Relaxed structures from a DFT study of these cases:
- an O vacancy with added 2 H near the interface of amorphous HfO2 on amorphous InGaZnO4
- an O vacancy near the interface of amorphous HfO2 on amorphous InGaZnO4

They can include metastable forms and reference structures, such as a clean host or a free molecule. Learned potentials proposed many of the starting structures, and made any amorphous part.

A periodic cell (Ga20H2Hf40In20O159Zn20), relaxed in r2SCAN:
261
Lattice="11 0 0 0 11 0 0 0 26.3517" pbc="T T T"
O 7.861 1.045 0.047
O 6.055 8.407 0.104
In 1.732 9.331 0.237
O 4.391 5.721 0.44
O 5.182 0.093 0.454
Ga 0.889 4.368 0.728
O 3.442 8.277 0.675
In 9.488 2.205 0.872
O 10.39 5.625 0.881
Zn 5.244 2.033 0.99
O 0.209 7.995 1.122
O 7.619 9.794 1.535
Zn 6.977 7.514 1.593
O 7.191 5.444 1.69
In 4.844 9.585 1.822
In 9.696 9.605 1.84
O 0.745 10.333 1.837
In 1.883 1.08 1.903
O 0.823 2.915 2.031
O 1.854 5.421 1.982
Zn 7.267 0.611 2.073
O 3.675 2.173 2.189
Ga 9.009 5.537 2.219
In 3.652 6.614 2.222
O 6.665 2.45 2.314
O 8.786 7.479 2.293
Ga 0.661 6.813 2.478
O 9.254 0.888 2.631
O 9.247 3.695 2.634
O 5.367 7.769 2.788
O 3.202 10.479 2.812
Zn 2.917 3.785 2.882
Zn 6.191 4.215 2.877
O 1.986 7.872 3.143
O 4.508 4.865 3.444
O 5.836 10.899 3.397
O 10.459 5.973 3.636
Ga 1.612 9.667 3.56
Zn 4.214 0.966 3.715
Zn 8.173 2.476 3.841
In 0.098 3.898 3.833
O 10.326 9.332 3.907
O 1.225 0.658 4.092
In 9.104 7.648 4.484
In 10.188 0.4 4.585
O 2.002 4.03 4.6
O 7.655 6.014 4.559
In 5.793 7.21 4.767
Ga 6.82 10.412 4.845
O 3.684 6.809 4.904
O 6.768 3.27 5.009
O 7.277 8.686 4.964
O 10.155 2.601 5.144
O 8.162 0.684 5.245
O 3.729 1.779 5.395
O 2.084 9.501 5.404
In 3.697 4.78 5.533
Ga 7.235 4.806 5.884
Ga 2.988 8.041 6.025
In 2.014 0.662 6.102
Zn 5.434 2.156 6.061
O 5.943 0.101 6.33
O 5.606 5.586 6.321
O 9.828 7.637 6.457
O 10.963 10.782 6.505
O 4.734 8.469 6.681
Zn 0.364 8.84 6.757
Ga 10.582 3.057 6.891
O 10.941 4.864 6.899
Ga 7.737 1.002 7.097
O 1.775 7.448 7.259
O 8.271 4.907 7.409
Ga 9.66 6.152 7.463
Ga 4.841 10.138 7.461
O 0.976 1.984 7.611
O 3.213 4.558 7.592
Zn 1.607 5.58 7.602
O 6.455 2.266 7.7
Zn 5.485 6.957 7.732
O 3.104 10.705 7.711
O 9.179 2.197 7.779
O 8.448 10.624 8.095
In 10.402 0.394 8.461
O 7.169 7.279 8.613
O 0.562 9.477 8.828
In 7.748 3.506 8.955
O 5.713 10.415 9.031
Zn 1.946 2.3 9.237
H 0.472 4.092 9.185
O 10.37 6.558 9.173
In 7.541 9.181 9.226
Ga 4.089 4.551 9.335
O 4.524 6.448 9.302
Ga 2.34 9.955 9.26
Zn 5.46 1.411 9.413
O 3.881 2.663 9.549
Ga 10.895 8.183 10.015
O 3.621 8.883 10.02
O 6.023 4.425 10.051
Ga 10.575 4.951 10.136
O 2.094 0.428 10.275
O 7.141 1.975 10.273
O 10.068 0.902 10.43
O 2.589 5.312 10.418
In 6.403 6.547 10.53
O 9.266 8.847 10.544
O 9.021 4.029 10.577
Ga 3.191 7.112 10.623
O 1.449 2.676 11.12
O 1.382 7.854 11.07
O 6.519 8.803 11.071
Ga 4.934 9.831 11.068
O 5.092 0.656 11.303
In 8.254 0.667 11.352
H 7.892 6.328 11.494
Zn 0.623 0.604 11.602
In 3.396 1.743 11.599
Zn 6.644 3.317 11.718
Ga 1.862 4.309 11.888
O 0.093 5.074 11.891
O 4.622 6.745 11.951
O 3.637 3.745 12.388
In 9.752 3.266 12.471
In 8.669 8.486 12.518
O 0.188 9.913 12.568
O 4.261 9.41 12.76
O 7.86 2.166 12.889
Ga 4.547 5.201 12.913
Ga 1.034 8.307 12.947
O 8.112 10.507 13.022
O 10.723 1.597 13.222
O 6.271 4.527 13.224
O 2.584 0.92 13.34
O 10.38 7.428 13.339
O 2.012 6.671 13.447
Zn 5.537 8.18 13.4
O 1.23 3.918 13.726
O 7.29 7.582 13.699
Zn 7.78 5.785 13.87
O 9.376 4.615 14.022
Zn 10.227 10.745 13.959
Hf 0.232 5.711 14.152
Zn 3.307 10.266 14.153
Hf 1.416 2.066 14.485
Hf 7.399 0.975 14.64
O 4.273 5.498 14.746
O 1.847 8.836 14.716
O 5.636 2.238 15.089
Hf 3.005 7.127 15.254
O 4.756 8.182 15.262
Hf 5.671 4.215 15.429
O 8.93 10.875 15.414
O 0.641 0.29 15.523
O 8.408 2.365 15.726
O 6.078 10.82 15.721
O 7.33 5.226 15.776
O 1.65 5.677 15.84
O 2.859 2.553 15.872
O 10.202 6.005 15.933
O 0.075 2.765 15.96
O 3.353 10.68 16.061
Hf 9.214 4.246 16.247
Hf 4.51 1.23 16.539
Hf 9.979 1.136 16.591
Hf 1.324 9.725 16.71
Hf 5.835 9.019 16.75
O 7.535 8.078 16.89
O 2.433 7.863 17.126
O 10.821 8.257 17.135
O 5.357 4.247 17.352
Hf 1.764 3.329 17.497
Hf 0.619 6.414 17.466
O 10.898 4.335 17.664
O 10.477 10.596 17.841
O 5.107 7.386 17.891
O 5.847 1.454 18.04
O 8.326 4.586 18
Hf 6.754 6.081 18.137
Hf 9.045 8.757 18.13
O 9.334 1.985 18.313
O 3.462 2.253 18.28
O 2.246 10.268 18.352
O 5.104 9.908 18.509
O 2.123 5.131 18.561
O 7.969 10.405 18.572
O 1.017 1.984 18.696
Hf 3.556 8.492 19.005
Hf 5.211 3.196 19.163
O 8.125 7.17 19.17
Hf 9.848 3.783 19.334
O 10.598 6.106 19.331
Hf 6.311 0.239 19.748
Hf 9.668 0.426 19.654
Hf 2.556 0.831 19.696
O 5.857 5.267 19.695
O 1.666 7.758 19.667
O 9.977 8.892 19.981
O 6.844 2.487 20.163
O 4.559 1.264 20.38
Hf 1.4 5.757 20.385
O 0.509 0.152 20.62
O 8.653 4.781 20.568
O 4.27 7.578 20.644
O 3.001 9.908 20.608
O 0.445 4.029 20.747
O 9.691 2.205 20.783
O 4.155 3.827 20.793
O 8.107 0.17 20.93
Hf 9.266 6.708 20.91
Hf 0.797 9.107 21.032
O 2.269 1.984 21.395
O 5.98 9.916 21.438
Hf 4.682 5.714 21.59
Hf 7.529 3.533 21.73
O 0.175 7.022 21.751
O 7.89 7.827 21.846
Hf 0.384 2.234 21.889
O 2.56 5.935 21.997
Hf 4.122 2.33 22.326
O 6.523 5.2 22.285
Hf 4.183 9.218 22.254
Hf 7.899 9.776 22.395
O 2.081 8.687 22.599
O 10.065 9.547 22.573
O 4.021 0.215 22.837
O 6.154 2.412 22.868
O 8.976 5.676 22.88
O 5.089 7.384 23.088
O 4.158 4.287 23.214
O 8.692 2.924 23.273
O 0.612 0.815 23.461
O 0.395 3.398 23.532
Hf 1.536 6.965 23.459
Hf 7.256 6.725 23.56
O 8.511 0.125 24.004
O 7.263 8.759 24.117
O 3.258 2.119 24.294
Hf 9.692 4.433 24.358
Hf 10.392 10.426 24.373
O 3.954 9.261 24.511
O 6.113 0.302 24.551
Hf 7.294 1.996 24.579
O 0.1 6.029 24.609
O 2.956 6.336 24.707
Hf 4.114 0.238 24.864
O 5.897 5.837 24.883
O 0.611 8.639 24.886
Hf 1.197 2.07 25.016
Hf 4.009 4.354 25.181
O 8.486 6.342 25.279
Hf 4.583 7.417 25.322
O 8.255 3.591 25.648
O 5.579 3.063 25.714
Hf 7.259 10.03 25.787
O 10.771 0.829 25.92
O 10.758 3.362 25.946
Hf 10.154 7.286 25.871
O 9.295 9.265 25.909
O 2.27 3.694 26.017
O 2.37 0.398 26.108
Zn 6.871 4.845 26.241

A periodic cell (Ga20H2Hf40In20O159Zn20, charge +2), relaxed in r2SCAN:
261
Lattice="11 0 0 0 11 0 0 0 26.3517" pbc="T T T"
O 7.852 1.035 0.054
O 6.041 8.399 0.099
In 1.708 9.313 0.242
O 4.366 5.705 0.435
O 5.159 0.085 0.459
Ga 0.856 4.337 0.719
O 3.427 8.269 0.667
In 9.503 2.174 0.887
O 10.36 5.593 0.888
Zn 5.215 2.019 0.996
O 0.207 7.959 1.121
O 7.616 9.776 1.531
Zn 6.976 7.528 1.602
O 7.174 5.45 1.689
In 4.824 9.575 1.825
In 1.87 1.048 1.915
In 9.687 9.57 1.866
O 0.73 10.3 1.853
O 0.736 2.845 1.984
O 1.832 5.369 1.987
Zn 7.25 0.595 2.068
O 3.647 2.16 2.2
Ga 8.984 5.521 2.25
In 3.624 6.608 2.201
O 6.61 2.43 2.343
O 8.787 7.47 2.306
Ga 0.647 6.776 2.484
O 9.236 0.869 2.647
O 9.211 3.671 2.649
O 5.345 7.755 2.778
O 3.191 10.453 2.839
Zn 2.938 3.784 2.894
Zn 6.164 4.218 2.853
O 1.981 7.832 3.144
O 5.839 10.867 3.407
O 4.502 4.897 3.463
O 10.452 5.939 3.65
Ga 1.606 9.623 3.586
Zn 4.221 0.948 3.717
Zn 8.124 2.452 3.829
In 0.092 3.85 3.79
O 10.329 9.305 3.937
O 1.22 0.624 4.102
O 7.666 5.989 4.517
In 9.114 7.618 4.518
In 10.186 0.395 4.594
O 1.986 3.996 4.588
In 5.781 7.169 4.732
Ga 6.827 10.379 4.852
O 6.781 3.249 5.045
O 3.668 6.819 4.98
O 7.273 8.647 4.997
O 8.168 0.67 5.241
O 10.199 2.635 5.201
O 3.737 1.743 5.402
In 3.644 4.795 5.549
O 2.055 9.443 5.457
Ga 7.269 4.805 5.867
In 2.02 0.639 6.095
Zn 5.432 2.162 6.066
Ga 2.993 8.018 6.145
O 5.641 5.583 6.314
O 5.98 0.095 6.351
O 9.915 7.544 6.476
O 10.955 10.772 6.509
O 4.745 8.488 6.731
Zn 0.383 8.832 6.738
Ga 10.638 3.059 6.936
Ga 7.736 0.985 7.085
O 0.081 4.773 7.409
O 8.341 4.912 7.377
O 1.81 7.465 7.433
Ga 4.88 10.151 7.49
O 0.991 1.932 7.64
O 3.26 4.485 7.58
Ga 9.775 6.104 7.555
O 6.46 2.254 7.72
Zn 5.572 6.972 7.678
O 3.155 10.775 7.736
O 9.19 2.191 7.782
Zn 1.739 5.628 8.053
O 8.461 10.622 8.107
In 10.398 0.424 8.456
O 7.216 7.266 8.669
In 7.8 3.502 8.897
O 0.596 9.576 8.854
O 5.766 10.393 9.069
Zn 2.026 2.315 9.176
Ga 4.184 4.545 9.244
O 4.486 6.463 9.204
O 10.301 6.649 9.309
In 7.593 9.184 9.261
Ga 2.379 10.028 9.256
Zn 5.51 1.409 9.42
O 3.934 2.687 9.562
O 6.109 4.544 10.008
Ga 10.935 8.305 10.021
O 3.636 8.914 9.991
O 2.42 5.405 10.117
O 2.143 0.463 10.347
O 7.148 2.046 10.292
O 10.038 0.924 10.45
In 6.258 6.63 10.471
Ga 3.153 7.153 10.514
O 9.295 8.932 10.607
O 8.93 4.044 10.657
Ga 9.639 5.736 10.787
O 1.315 2.783 10.953
O 1.407 7.916 11.085
O 6.498 8.703 11.075
Ga 4.948 9.835 11.052
O 5.103 0.657 11.278
In 8.222 0.706 11.37
H 8.343 6.499 11.396
Zn 0.607 0.568 11.542
In 3.427 1.806 11.571
Ga 1.753 4.425 11.626
Zn 6.89 3.439 11.701
O 0.01 5.221 11.896
O 4.553 6.737 11.855
O 3.549 3.884 12.136
In 9.982 3.214 12.401
O 0.137 9.876 12.578
In 8.908 8.7 12.668
O 4.332 9.394 12.758
O 8.06 2.226 12.892
Ga 4.515 5.211 12.851
Ga 1.118 8.319 12.964
O 7.984 10.555 13.043
O 6.286 4.625 13.124
O 10.96 1.573 13.2
O 2.792 0.978 13.384
O 10.462 7.459 13.406
Zn 5.691 8.249 13.368
O 2.052 6.699 13.452
O 1.276 3.961 13.552
O 7.452 7.606 13.659
Zn 7.854 5.769 13.809
O 9.437 4.601 13.972
Hf 0.273 5.701 14.146
Zn 10.611 10.82 14.107
Zn 3.428 10.287 14.169
Hf 1.601 2.191 14.434
Hf 7.61 1.015 14.645
O 4.26 5.478 14.681
O 1.926 8.897 14.721
O 5.813 2.312 15.066
Hf 3.038 7.117 15.241
O 4.813 8.137 15.196
Hf 5.687 4.266 15.411
O 9.201 10.973 15.383
O 0.906 0.341 15.6
O 7.346 5.282 15.703
H 7.785 8.059 15.656
O 8.62 2.4 15.754
O 3.047 2.651 15.826
O 1.68 5.643 15.832
O 6.333 10.909 15.753
O 0.295 2.828 15.892
O 10.222 6.042 15.909
O 3.824 10.56 16.096
Hf 9.196 4.315 16.224
Hf 4.66 1.331 16.512
O 7.569 8.353 16.563
Hf 10.202 1.244 16.664
Hf 5.623 9.224 16.686
Hf 1.28 9.657 16.747
O 2.447 7.847 17.11
O 10.81 8.24 17.125
O 5.384 4.262 17.343
Hf 1.815 3.357 17.444
Hf 0.617 6.384 17.464
O 10.868 4.309 17.639
O 5.187 7.442 17.833
O 10.479 10.579 17.842
O 8.277 4.593 17.959
O 5.877 1.475 18.053
Hf 9.057 8.808 18.13
Hf 6.644 6.029 18.195
O 9.338 1.982 18.33
O 3.472 2.282 18.268
O 2.286 10.257 18.288
O 1.02 1.88 18.458
O 2.096 5.146 18.55
O 5.083 9.911 18.568
O 7.948 10.401 18.603
O 8.068 7.228 19.018
Hf 3.535 8.487 19.039
Hf 5.187 3.186 19.203
Hf 9.793 3.811 19.322
O 10.556 6.096 19.298
O 1.626 7.765 19.648
Hf 9.617 0.446 19.671
Hf 2.539 0.824 19.65
O 5.783 5.259 19.728
Hf 6.29 0.226 19.795
O 9.948 8.859 19.959
O 6.824 2.497 20.188
O 4.538 1.265 20.363
Hf 1.359 5.763 20.391
O 8.567 4.819 20.512
O 0.479 0.155 20.564
O 4.231 7.556 20.645
O 2.967 9.91 20.587
O 0.427 4.008 20.679
O 9.654 2.232 20.79
O 4.113 3.814 20.81
Hf 9.23 6.724 20.868
O 8.082 0.177 20.96
Hf 0.758 9.114 21.046
O 2.236 1.972 21.34
O 5.956 9.908 21.449
Hf 4.623 5.697 21.646
O 0.127 7.008 21.729
Hf 7.527 3.538 21.761
O 7.857 7.814 21.814
Hf 0.362 2.234 21.889
O 2.507 5.922 22.004
Hf 4.091 2.316 22.333
O 6.479 5.185 22.29
Hf 4.147 9.215 22.27
Hf 7.877 9.76 22.409
O 10.059 9.538 22.541
O 2.05 8.676 22.582
O 3.998 0.206 22.83
O 8.939 5.628 22.839
O 6.125 2.417 22.867
O 5.054 7.375 23.085
O 4.114 4.279 23.228
O 8.67 2.891 23.295
O 0.586 0.804 23.438
O 0.384 3.397 23.511
Hf 7.237 6.702 23.547
Hf 1.498 6.96 23.481
O 8.496 0.079 24.014
O 7.248 8.728 24.109
O 3.224 2.094 24.281
Hf 9.659 4.42 24.365
Hf 10.378 10.405 24.373
O 3.932 9.254 24.498
O 6.098 0.283 24.552
Hf 7.253 1.996 24.603
O 0.067 6.012 24.605
O 2.926 6.341 24.708
Hf 4.098 0.228 24.873
O 5.876 5.832 24.878
O 0.594 8.611 24.88
Hf 1.176 2.05 25.005
Hf 3.986 4.342 25.201
O 8.472 6.307 25.253
Hf 4.567 7.413 25.322
O 5.542 3.033 25.707
O 8.22 3.587 25.654
Hf 7.258 10.012 25.785
O 10.762 0.793 25.904
O 10.729 3.337 25.918
Hf 10.131 7.263 25.883
O 9.284 9.233 25.904
O 2.244 3.673 26.013
O 2.354 0.379 26.111
Zn 6.878 4.874 26.235

A periodic cell (Ga20H2Hf40In20O159Zn20, charge +2), relaxed in r2SCAN:
261
Lattice="11 0 0 0 11 0 0 0 26.3517" pbc="T T T"
O 7.858 1.047 0.058
O 6.04 8.415 0.102
In 1.707 9.325 0.239
O 4.379 5.713 0.44
O 5.168 0.101 0.461
Ga 0.865 4.361 0.701
O 3.426 8.283 0.666
In 9.516 2.182 0.868
O 10.366 5.612 0.879
Zn 5.21 2.034 0.976
O 0.187 7.978 1.126
O 7.614 9.788 1.536
Zn 6.955 7.517 1.588
O 7.168 5.453 1.66
In 4.833 9.587 1.82
In 1.867 1.066 1.893
In 9.681 9.571 1.853
O 0.727 10.312 1.853
O 0.74 2.867 1.971
O 1.825 5.397 1.976
Zn 7.244 0.615 2.053
O 3.642 2.186 2.184
Ga 8.98 5.529 2.209
In 3.614 6.633 2.18
O 8.756 7.466 2.313
O 6.581 2.448 2.354
Ga 0.631 6.793 2.487
O 9.22 0.897 2.641
O 9.196 3.687 2.622
Zn 6.117 4.247 2.786
O 5.337 7.766 2.783
O 3.195 10.484 2.817
Zn 2.913 3.807 2.86
O 1.968 7.851 3.143
O 5.831 10.889 3.4
O 4.479 4.919 3.458
O 10.43 5.951 3.644
Ga 1.625 9.651 3.558
Zn 4.225 0.987 3.697
Zn 8.101 2.479 3.808
In 0.062 3.86 3.762
O 10.286 9.31 3.933
O 1.2 0.647 4.08
In 9.063 7.623 4.498
In 10.161 0.398 4.559
O 1.952 4.008 4.557
O 7.598 5.996 4.558
In 5.751 7.176 4.747
Ga 6.808 10.391 4.845
O 3.652 6.859 4.975
O 7.23 8.656 5.015
O 6.776 3.209 5.08
O 8.15 0.663 5.244
O 10.16 2.63 5.157
O 3.714 1.779 5.388
O 2.096 9.503 5.419
In 3.587 4.827 5.513
Ga 7.183 4.787 5.877
In 2.005 0.661 6.059
Zn 5.406 2.165 6.072
Ga 2.998 8.074 6.13
O 5.941 0.107 6.343
O 5.546 5.543 6.349
O 9.839 7.577 6.469
O 10.943 10.768 6.477
Zn 0.336 8.848 6.689
O 4.728 8.456 6.827
Ga 10.589 3.063 6.882
Ga 7.7 1.008 7.07
O 10.916 4.801 7.331
O 8.222 4.933 7.401
O 1.758 7.568 7.378
O 2.985 4.59 7.506
Ga 9.615 6.151 7.545
Ga 4.846 10.165 7.489
O 0.953 1.952 7.598
O 6.425 2.274 7.749
O 3.122 10.803 7.728
O 9.159 2.197 7.758
Zn 5.569 6.903 7.762
Zn 1.487 5.765 7.915
O 8.422 10.638 8.084
In 10.371 0.41 8.403
O 7.218 7.257 8.713
In 7.808 3.502 8.924
O 0.573 9.597 8.863
Zn 1.991 2.264 9.145
O 5.71 10.461 9.066
Ga 3.771 4.623 9.173
O 10.418 6.649 9.237
In 7.535 9.205 9.215
Ga 2.355 10.028 9.239
O 4.593 6.278 9.341
Zn 5.519 1.476 9.429
O 3.902 2.81 9.544
Ga 10.916 8.337 10.032
O 3.614 8.888 9.952
H 10.411 3.376 10.12
O 2.3 5.498 10.131
O 2.122 0.493 10.322
O 7.2 2.034 10.32
O 9.563 3.822 10.346
O 10.08 0.881 10.4
O 6.79 4.66 10.387
In 6.36 6.662 10.647
Ga 3.139 7.174 10.599
O 9.241 8.885 10.575
Ga 9.819 5.696 10.711
O 1.233 2.875 10.857
O 6.437 8.791 10.994
Ga 4.917 9.911 11.001
O 1.376 7.948 11.121
O 5.028 0.752 11.245
H 8.555 6.296 11.348
In 8.304 0.684 11.375
Zn 0.6 0.49 11.563
In 3.349 1.867 11.568
Ga 1.698 4.455 11.672
Zn 6.806 3.344 11.83
O 4.507 6.746 11.932
O 0.033 5.263 11.987
O 3.446 3.928 12.167
In 9.988 3.217 12.645
In 8.816 8.615 12.628
O 0.038 9.829 12.562
O 4.296 9.471 12.706
O 8.051 2.198 12.906
Ga 4.457 5.207 12.93
O 7.236 7.295 13.024
Ga 1.045 8.295 12.999
O 7.92 10.5 13.01
O 10.871 1.466 13.178
O 2.655 0.994 13.312
O 6.151 4.481 13.264
Zn 5.552 8.199 13.322
O 2.006 6.65 13.459
O 10.377 7.458 13.481
O 1.093 3.851 13.619
Zn 7.748 5.726 13.912
O 9.37 4.62 14.043
Zn 3.383 10.31 14.128
Zn 10.407 10.738 14.082
Hf 0.243 5.714 14.222
Hf 1.499 2.077 14.528
Hf 7.43 0.954 14.654
O 1.895 8.868 14.669
O 4.214 5.466 14.756
O 5.669 2.232 15.091
O 4.837 8.147 15.171
Hf 3.034 7.143 15.254
O 8.997 10.878 15.38
O 0.72 0.312 15.54
Hf 5.629 4.201 15.459
O 8.438 2.347 15.74
O 6.122 10.817 15.726
O 7.304 5.222 15.764
O 1.655 5.685 15.841
O 2.925 2.624 15.86
O 0.092 2.77 15.927
O 10.188 5.997 15.977
O 3.398 10.688 16.03
Hf 9.212 4.232 16.279
Hf 4.556 1.225 16.557
Hf 10.014 1.151 16.617
Hf 5.854 9.004 16.735
Hf 1.354 9.718 16.731
O 7.599 8.175 16.765
O 2.486 7.881 17.099
O 10.864 8.251 17.122
O 5.357 4.225 17.382
Hf 1.792 3.335 17.523
Hf 0.628 6.404 17.498
O 10.906 4.309 17.669
O 5.151 7.358 17.846
O 10.507 10.584 17.824
O 5.873 1.434 18.047
O 8.309 4.558 18
Hf 9.061 8.76 18.098
Hf 6.735 6.029 18.183
O 9.347 1.977 18.315
O 3.477 2.229 18.273
O 2.286 10.266 18.339
O 5.133 9.88 18.499
O 2.132 5.128 18.564
O 7.998 10.406 18.568
O 1.032 1.955 18.662
Hf 3.579 8.481 19.016
O 8.119 7.179 19.116
Hf 5.214 3.162 19.195
O 10.594 6.089 19.324
Hf 9.855 3.774 19.354
O 1.666 7.742 19.631
Hf 9.677 0.406 19.662
Hf 2.57 0.816 19.705
O 5.864 5.233 19.727
Hf 6.329 0.217 19.761
O 9.982 8.88 19.964
O 6.856 2.468 20.173
O 4.57 1.253 20.375
Hf 1.401 5.754 20.404
O 0.526 0.129 20.605
O 8.643 4.782 20.556
O 4.276 7.545 20.628
O 3.022 9.888 20.592
O 0.457 4.015 20.732
O 9.708 2.187 20.775
O 4.145 3.812 20.802
O 8.118 0.156 20.932
Hf 9.259 6.713 20.897
Hf 0.794 9.089 21.024
O 2.274 1.969 21.389
O 5.981 9.906 21.432
Hf 4.669 5.697 21.62
Hf 7.525 3.533 21.738
O 0.173 7.013 21.735
O 7.878 7.821 21.828
Hf 0.392 2.219 21.895
O 2.553 5.931 22.01
Hf 4.121 2.32 22.34
O 6.515 5.191 22.298
Hf 4.182 9.214 22.262
Hf 7.899 9.764 22.399
O 2.079 8.681 22.585
O 10.062 9.535 22.563
O 4.025 0.207 22.835
O 6.152 2.409 22.871
O 8.975 5.676 22.861
O 5.078 7.379 23.082
O 4.149 4.279 23.222
O 8.699 2.908 23.257
O 0.611 0.803 23.455
O 0.407 3.394 23.518
Hf 1.529 6.968 23.474
Hf 7.255 6.719 23.553
O 8.509 0.114 24.009
O 7.258 8.749 24.113
O 3.253 2.103 24.296
Hf 9.69 4.422 24.34
Hf 10.39 10.414 24.369
O 3.949 9.255 24.5
O 6.11 0.294 24.559
Hf 7.297 1.986 24.577
O 0.095 6.018 24.606
O 2.947 6.337 24.712
Hf 4.111 0.228 24.869
O 5.888 5.845 24.879
O 0.607 8.624 24.881
Hf 1.196 2.061 25.01
Hf 4.002 4.351 25.19
O 8.479 6.33 25.266
Hf 4.58 7.42 25.313
O 8.25 3.585 25.624
O 5.571 3.065 25.714
Hf 7.263 10.023 25.786
O 10.774 0.813 25.916
O 10.746 3.355 25.913
Hf 10.143 7.274 25.864
O 9.292 9.252 25.904
O 2.263 3.684 26.017
O 2.363 0.384 26.111
Zn 6.883 4.845 26.207
